Relaxed structures: amorphous Zn51In36Sn13 oxide

A learned potential made each cell by melting and quenching, and DFT then relaxed it at 0 K.

A cell of the glass, with its volume free (In16O58Sn6Zn22), relaxed in r2SCAN+rVV10:
102
Lattice="10.8431 0 0 0 10.8431 0 0 0 10.8431" pbc="T T T"
O 5.917 1.081 0.02
Zn 9.615 2.526 0.041
O 1.712 6.147 0.05
In 1.892 4.098 0.064
O 7.177 6.607 0.108
In 5.46 5.042 0.252
Zn 1.339 0.894 0.358
In 3.268 7.609 0.356
O 3.882 3.508 0.46
Zn 0.492 9.156 0.591
Zn 5.934 10.184 0.849
O 7.842 9.732 0.896
O 10.573 10.832 0.923
Zn 6.727 2.464 1.252
O 10.193 7.605 1.26
Zn 8.171 7.875 1.298
Zn 8.474 5.132 1.421
O 2.99 0.806 1.451
O 4.465 6.411 1.642
O 8.616 2.089 1.692
O 6.758 4.416 1.899
O 2.132 8.787 1.878
Zn 8.957 0.14 2.02
O 1.906 4.043 2.238
O 5.12 9.681 2.54
O 5.495 1.79 2.625
In 3.595 2.668 2.667
Zn 3.094 5.719 2.772
Zn 0.649 7.759 2.757
Sn 3.227 10.232 2.92
O 7.524 7.229 3.028
O 9.586 4.988 3.057
Zn 8.977 3.03 3.364
In 6.002 5.722 3.363
O 4.333 4.471 3.627
O 1.564 6.348 3.699
O 8.253 10.281 3.738
O 0.002 2.643 3.83
Sn 0.635 4.556 3.817
O 2.796 1.145 4
In 6.506 8.87 3.953
O 10.315 7.985 4.247
In 6.449 1.225 4.321
Zn 8.88 6.442 4.414
O 2.896 9.146 4.566
O 5.242 7.287 4.676
O 8.042 2.38 4.847
O 7.281 5.256 5.124
O 0.354 10.842 5.111
Sn 1.232 1.867 5.191
O 2.046 3.75 5.171
Sn 9.57 9.603 5.183
O 5.794 10.368 5.297
Zn 3.95 4.083 5.483
O 5.229 2.547 5.57
O 10.589 5.4 5.577
Zn 0.882 7.122 5.613
O 8.034 8.036 5.8
Zn 3.812 8.05 5.921
Zn 2.079 10.238 5.87
In 7.07 3.52 6.329
In 6.278 6.621 6.416
O 2.536 6.679 6.488
O 2.463 1.213 6.703
Zn 4.369 1.33 6.699
O 8.708 10.532 6.697
O 10.696 8.516 6.756
O 0.138 2.521 6.88
O 4.969 4.939 6.926
In 6.657 10.171 7.192
O 7.15 1.729 7.421
Sn 10.77 4.495 7.363
O 5.277 8.257 7.415
O 2.519 9.279 7.467
In 9.276 1.468 7.648
O 8.872 3.824 7.712
In 8.93 7.771 7.788
In 3.297 5.604 8.029
O 5.091 0.345 8.144
O 7.408 6.346 8.188
O 10.398 6.219 8.32
Zn 1.487 1.849 8.415
Sn 0.733 9.318 8.392
O 0.15 0.328 8.487
O 1.728 4.235 8.456
O 7.559 9.159 8.818
In 3.682 10.015 9.033
Zn 6.711 1.826 9.278
Zn 8.027 4.777 9.258
In 6.136 7.675 9.411
O 10.065 8.581 9.551
O 2.715 0.94 9.65
O 8.669 1.295 9.681
O 4.372 6.312 9.672
O 6.63 3.675 10.022
O 1.913 8.912 10.02
Zn 8.791 10.224 10.067
O 0.649 2.559 10.424
In 10.57 6.49 10.372
O 4.791 8.985 10.495
O 9.483 4.682 10.69
Zn 4.118 1.633 10.751

A cell of the glass, with its volume free (In16O58Sn6Zn22), relaxed in r2SCAN+rVV10:
102
Lattice="10.8637 0 0 0 10.8637 0 0 0 10.8637" pbc="T T T"
O 1.087 0.646 0.114
O 9.68 9.793 0.063
O 8.094 7.181 0.23
O 6.326 1.152 0.316
Sn 2.685 2.029 0.251
In 0.841 9.32 0.325
O 6.373 9.298 0.3
Zn 6.671 5.706 0.503
Zn 9.808 6.181 0.498
O 4.446 3.095 0.756
O 0.605 7.185 0.753
Zn 10.086 0.817 1.106
O 3.793 0.458 1.48
O 1.9 3.464 1.474
Zn 8.466 3.539 1.522
O 3.174 6.336 1.6
In 8.084 8.899 1.584
Sn 5.422 1.748 2.02
O 9.777 4.965 2.055
Zn 4.762 7.399 2.22
In 3.656 4.423 2.33
O 5.68 5.569 2.263
O 1.307 9.275 2.349
O 9.653 2.206 2.388
Zn 0.289 3.424 2.563
O 9.168 10.491 2.631
O 6.991 2.932 2.675
In 1.644 7.287 2.717
O 6.124 8.685 2.815
Zn 2.881 10.266 2.967
O 1.386 0.85 3.208
O 8.791 7.747 3.273
O 4.094 2.594 3.442
Zn 0.092 10.313 3.533
O 6.199 0.673 3.562
In 8.259 1.218 3.73
O 3.463 8.072 3.672
Zn 6.297 4.42 3.757
Zn 6.893 7.314 3.857
In 9.463 5.874 4.011
O 1.222 3.352 4.334
O 0.704 6.405 4.263
O 3.497 5.287 4.397
O 3.676 0.002 4.649
Sn 2.471 1.746 4.61
O 9.409 4.028 4.83
O 7.291 5.747 4.798
In 5.643 9.873 4.752
Zn 9.002 8.744 5.046
Zn 5.302 1.758 5.122
Zn 1.762 4.946 5.186
O 0.056 9.32 5.218
Sn 3.968 6.991 5.348
O 7.742 10.085 5.316
O 6.061 3.462 5.453
O 5.702 7.946 5.519
O 8.619 1.756 5.733
In 10.558 2.765 5.903
O 9.405 7.015 5.943
Zn 7.872 3.708 5.97
O 1.124 1.327 6.105
In 0.58 7.457 6.212
O 3.583 2.354 6.254
O 2.598 7.865 6.488
O 5.62 0.387 6.576
Zn 6.663 6.349 6.593
Zn 0.671 10.42 6.662
Zn 4.735 3.878 6.808
O 0.812 5.32 6.815
O 4.749 5.877 6.905
In 7.748 0.366 7.121
In 3.794 0.713 7.598
O 8.041 4.675 7.649
O 10.043 0.051 7.879
O 10.366 3.04 7.989
In 9.315 6.356 7.978
O 7.491 7.343 8
O 2.145 10.333 7.967
O 10.776 7.909 8.303
In 2.921 8.407 8.467
O 7.363 1.953 8.593
O 4.783 3.726 8.701
In 1.1 4.614 8.723
O 4.869 9.173 8.773
Zn 9.609 9.32 8.939
O 7.718 9.92 8.866
Zn 4.507 5.561 8.96
O 2.581 6.182 9.047
In 0.286 1.349 9.061
Sn 8.666 3.45 9.156
O 1.785 2.818 9.46
Sn 6.581 8.227 9.489
O 10.052 5.136 9.624
O 3.935 1.091 9.666
Zn 5.706 2.59 9.873
Zn 7.839 0.593 10.117
O 5.443 6.677 10.182
O 9.432 1.87 10.342
O 2.776 8.799 10.564
O 7.509 4.032 10.735
In 4.575 10.227 10.679
Zn 2.36 6.731 10.816

A cell of the glass, with its volume free (In16O59Sn6Zn23), relaxed in r2SCAN+rVV10:
104
Lattice="10.8291 0 0 0 10.8291 0 0 0 10.8291" pbc="T T T"
O 0.75 3.448 0.084
O 3.199 8.911 0.147
Zn 5.071 1.573 0.167
O 0.587 0.27 0.447
Zn 3.853 5.768 0.72
In 5.228 8.795 0.725
Sn 9.776 4.49 0.823
In 2.457 2.565 1.224
O 7.866 5.032 1.411
O 0.308 8.238 1.416
O 3.544 0.758 1.479
O 6.187 2.628 1.483
O 8.204 10.817 1.667
O 9.64 2.645 1.818
O 3.636 4.156 1.85
Zn 2.24 8.473 1.82
O 5.45 6.904 1.869
O 8.318 7.755 1.921
O 0.008 5.551 2.127
O 2.804 6.651 2.231
In 7.786 1.789 2.628
O 5.514 9.746 2.572
Sn 7.114 6.311 2.84
Zn 5.121 3.497 2.948
Sn 10.189 7.364 2.97
O 1.633 2.871 3.073
In 1.75 5.076 3.213
In 7.625 9.539 3.277
Sn 3.972 10.797 3.301
Zn 0.057 2 3.404
O 2.387 9.597 3.354
Zn 4.332 6.471 3.502
O 5.898 5.062 3.924
O 8.857 6.072 3.933
O 4.465 1.873 4.069
O 7.889 3.117 4.224
O 9.847 0.839 4.313
O 0.88 6.947 4.337
O 9.456 8.733 4.292
O 7.133 0.464 4.383
O 6.827 7.874 4.467
Zn 9.282 4.294 4.673
Zn 2.849 2.845 4.808
O 3.131 4.751 4.763
Zn 2.251 8.371 4.942
O 0.307 4.143 5.011
O 3.986 7.42 5.128
Zn 10.456 10.137 5.253
O 4.157 10.275 5.356
Zn 8.442 1.632 5.49
Zn 6.733 4.254 5.716
In 5.629 0.97 5.802
O 1.703 1.673 5.755
In 8.447 7.167 5.784
In 5.461 8.565 6.1
In 0.643 5.797 6.221
O 1.309 9.598 6.199
O 8.453 5.021 6.382
In 3.723 5.761 6.538
Zn 0.351 2.789 6.602
O 6.679 2.506 6.693
Sn 2.495 0.285 6.951
O 9.516 9.771 7.041
O 9.416 2.104 7.094
O 2.037 6.94 7.148
O 5.617 5.086 7.15
O 10.014 6.95 7.189
O 6.373 10.204 7.198
O 7.098 7.637 7.304
O 4.22 1.315 7.396
O 3.181 4.007 7.619
Zn 0.168 8.576 7.651
O 0.378 4.326 7.892
O 4.501 7.509 7.862
Zn 10.115 0.493 8
Zn 4.898 3.178 8.013
Zn 7.942 9.257 8.115
O 1.143 0.838 8.43
Zn 7.768 2.183 8.365
In 9.323 5.114 8.374
O 3.283 9.937 8.47
Zn 5.131 10.732 8.595
Sn 5.986 6.461 8.686
In 2.794 7.86 8.985
In 2.016 4.051 9.268
O 8.747 0.809 9.449
O 6.107 2.539 9.429
O 7.61 5.598 9.385
O 0.856 8.579 9.459
O 8.792 9.002 9.935
O 3.165 2.141 10.12
O 8.921 3.46 10.057
O 5.038 5.247 10.091
O 2.333 6.028 10.135
O 6.366 7.878 10.114
In 2.354 0.057 10.171
O 9.92 6.063 10.354
O 5.732 10.633 10.426
In 10.118 1.76 10.711
In 6.708 4.086 10.715
Zn 0.734 6.928 10.748
Zn 8.219 7.269 10.688
Zn 7.671 10.48 10.661
Zn 10.441 9.463 10.812

A cell of the glass, with its volume free (In16O59Sn6Zn23), relaxed in r2SCAN+rVV10:
104
Lattice="10.9468 0 0 0 10.9468 0 0 0 10.9468" pbc="T T T"
O 1.858 9.934 0.229
O 10.189 2.198 0.278
O 1.856 1.709 0.693
O 7.201 9.612 0.784
O 8.721 7.271 0.87
O 4.114 3.454 1.026
O 0.076 4.659 1.098
O 0.82 7.562 1.198
O 10.004 10.185 1.159
Zn 5.727 2.202 1.342
O 3.313 6.249 1.262
Sn 5.064 5.259 1.421
O 4.754 0.492 1.612
Zn 9.349 5.58 1.726
Zn 2.734 0.261 1.77
O 7.916 1.448 1.923
O 6.621 3.835 2.038
Zn 1.451 5.793 1.984
In 0.344 2.45 2.058
O 5.802 6.969 2.337
In 0.664 9.368 2.291
Zn 8.258 10.54 2.265
Zn 7.63 7.778 2.378
In 3.709 7.68 2.715
O 0.948 0.548 2.941
Zn 3.332 3.315 2.862
O 2.855 9.537 2.96
O 1.515 3.805 3.223
Sn 7.863 2.889 3.392
O 8.245 6.009 3.366
Zn 4.976 0.613 3.54
O 9.855 3.031 3.524
O 4.481 4.891 3.465
O 7.864 9.271 3.647
O 2.016 6.725 3.726
O 10.706 9.113 4.13
O 3.89 2.103 4.171
O 6.577 1.622 4.272
In 6.155 5.847 4.421
O 4.449 7.609 4.722
Zn 6.279 8.792 4.706
Sn 0.401 3.688 4.941
O 10.805 5.614 4.948
Zn 0.694 10.93 4.88
O 5.094 10.276 4.965
O 7.398 3.997 5.12
Zn 3.405 9.386 5.064
In 3.226 5.675 5.165
Zn 5.396 3.066 5.316
In 0.791 7.603 5.278
Zn 9.155 9.388 5.348
In 8.889 6.198 5.422
O 1.127 1.752 5.668
O 7.049 7.291 5.681
Zn 6.418 0.489 5.891
O 1.742 9.52 5.914
Zn 2.975 2.171 5.952
O 2.084 4.086 6.114
O 4.988 4.9 6.088
O 9.988 3.188 6.325
O 9.94 7.829 6.447
O 7.585 9.892 6.485
O 4.707 1.733 6.665
O 2.175 6.711 6.706
O 10.248 10.845 6.67
O 7.503 1.574 7.162
Sn 8.199 3.521 7.2
O 8.399 5.486 7.343
In 0.046 1.846 7.587
In 6.683 8.489 7.708
Zn 0.637 9.695 7.682
Zn 8.624 0.066 7.803
Zn 3.323 7.667 7.956
In 1.75 5.089 8.128
O 5.14 7.254 8.11
In 5.203 5.225 8.235
Zn 9.673 6.961 8.226
O 6.516 3.646 8.416
In 5.694 1.589 8.452
O 3.58 4.081 8.725
O 2.375 9.105 8.677
O 1.082 0.498 8.755
O 9.301 2.826 8.813
O 5.952 10.299 8.785
O 10.824 5.634 9.003
O 8.028 7.756 9.113
O 1.077 3.251 9.156
O 10.729 8.583 9.324
Zn 2.868 10.761 9.328
O 2.517 6.564 9.508
O 9.108 0.007 9.661
O 4.078 1.133 9.786
Sn 10.358 4.025 10.138
In 2.924 2.87 10.267
Zn 7.061 3.728 10.326
Sn 1.461 8.025 10.298
O 6.58 1.799 10.481
O 5.914 5.405 10.523
Zn 7.588 6.416 10.459
In 0.221 0.377 10.647
In 8.973 9.016 10.595
In 5.708 10.637 10.814
Zn 8.453 1.398 10.902
O 8.593 4.696 10.885

A cell of the glass, with its volume free (In16O59Sn6Zn23), relaxed in r2SCAN+rVV10:
104
Lattice="10.9349 0 0 0 10.9349 0 0 0 10.9349" pbc="T T T"
O 9.719 0.764 0.086
O 4.946 6.838 0.084
O 9.752 4.433 0.239
O 5.404 0.617 0.329
O 6.951 9.106 0.449
In 7.546 0.228 0.568
Sn 0.605 0.577 1.022
O 2.395 1.641 0.96
Zn 2.163 8.463 0.978
Zn 2.193 3.748 1.128
O 6.342 4.87 1.315
O 8.622 7.071 1.338
O 3.854 9.431 1.338
O 8.057 2.043 1.629
O 0.767 9.663 1.695
Sn 9.882 5.601 1.818
Sn 4.619 5.968 1.843
In 4.113 0.565 1.946
O 2.859 6.963 2.044
O 3.807 4.148 2.11
O 0.814 4.651 2.318
In 6.705 3.248 2.533
In 7.3 8.489 2.478
O 8.702 10.134 2.462
O 10.924 1.522 2.739
Zn 10.351 9.102 2.982
Zn 8.979 1.067 3.078
O 5.555 7.288 3.051
O 10.642 7.097 3.15
O 5.869 10.139 3.223
O 5.129 1.911 3.314
O 9.225 4.648 3.464
In 4.028 8.871 3.541
In 1.724 6.285 3.63
O 3.038 10.775 3.575
In 0.163 3.426 4.005
In 4.032 3.655 4.19
O 6.21 4.318 4.217
In 1.32 0.665 4.318
O 7.944 7.387 4.265
O 7.67 1.89 4.373
O 3.548 5.658 4.479
O 2.17 2.598 4.566
Zn 6.32 6.181 4.627
O 2.334 8.081 4.595
Sn 6.078 0.599 4.669
O 10.733 10.152 4.67
Sn 9.622 6.292 4.863
O 0.517 5.192 5.135
O 10.343 2.036 5.423
Zn 7.662 3.598 5.438
Zn 7.052 8.593 5.54
Zn 9.323 0.294 5.627
O 5.085 8.619 5.553
O 7.494 10.485 5.691
O 10.547 7.613 6.007
In 1.144 9.11 6.033
O 4.668 0.538 6.113
O 8.621 5.168 6.119
O 4.361 3.269 6.199
In 3.744 6.928 6.164
O 1.77 0.364 6.416
O 5.686 6.042 6.48
Sn 3.081 1.85 6.639
Zn 1.077 5.136 7.005
Zn 10.816 2.4 7.247
O 7.915 8.113 7.206
O 2.804 8.554 7.2
O 7.212 3.378 7.352
Zn 5.488 4.286 7.37
In 4.566 9.727 7.403
O 1.645 3.135 7.47
O 9.192 0.46 7.622
O 2.788 5.708 7.631
Zn 7.746 9.924 7.919
Zn 6.531 6.97 7.971
In 9.862 7.658 7.988
O 0.31 9.272 7.995
Zn 8.705 4.761 8.056
Zn 8.132 1.973 8.164
O 10.568 5.724 8.274
O 3.854 1.956 8.64
O 6.127 10.512 8.645
O 5.005 7.928 8.675
O 9.818 3.107 8.768
Zn 3.066 3.8 8.829
Zn 1.986 9.1 8.983
O 4.839 4.705 9.181
In 10.266 10.643 9.23
O 7.69 6.067 9.306
O 3.574 10.178 9.334
Zn 5.589 1.337 9.385
In 3.496 6.486 9.464
O 9.015 8.978 9.478
Zn 0.151 4.53 9.731
O 7.428 1.772 9.935
Zn 2.903 0.943 9.981
O 1.15 0.163 10.05
O 1.942 7.637 10.205
O 1.976 4.438 10.291
Zn 6.269 5.252 10.376
Zn 8.107 7.64 10.525
In 5.042 9.189 10.503
Zn 8.95 2.719 10.805
